Relaxed structures: P63/mmc TaS2(0001) on P63/mmc Hf(0001)

1 cell of TaS2(0001) on 1 of Hf(0001), with [1-210] along [11-20]; the film is strained by −4.2% and −4.2% in the plane and +3.1% along its normal. The learned potential PET-MAD placed the film on the substrate, for up to three pairs of terminations. DFT then relaxed up to 6 Å on each side of the interface, with the rest of the substrate held and the rest of the film rigid, and the same atoms of each slab alone.

The interface (5 Hf, 4 S and 2 Ta atoms), relaxed in r2SCAN+rVV10:
11
Lattice="3.1827 0 0 -1.5914 2.7563 0 0 0 34.56" pbc="T T F"
Hf 1.588 0.919 6.639
Hf -0.001 1.836 9.06
Hf 1.591 0.919 11.622
Hf -0.009 1.839 14.134
Hf 1.581 0.92 16.611
S 3.172 0.001 18.425
Ta 1.582 0.918 20.138
S 1.584 2.755 21.732
S -0.01 1.837 24.741
Ta 1.583 0.914 26.335
S -0.008 1.833 27.938

The strained slab of P63/mmc TaS2(0001) alone (4 S and 2 Ta atoms), relaxed in r2SCAN+rVV10:
6
Lattice="3.1827 0 0 -1.5914 2.7563 0 0 0 22.4" pbc="T T F"
S 3.158 0.004 6.569
Ta 1.563 0.925 8.17
S 3.158 0.005 9.763
S -0.01 1.838 12.702
Ta 1.582 0.915 14.295
S -0.009 1.834 15.898
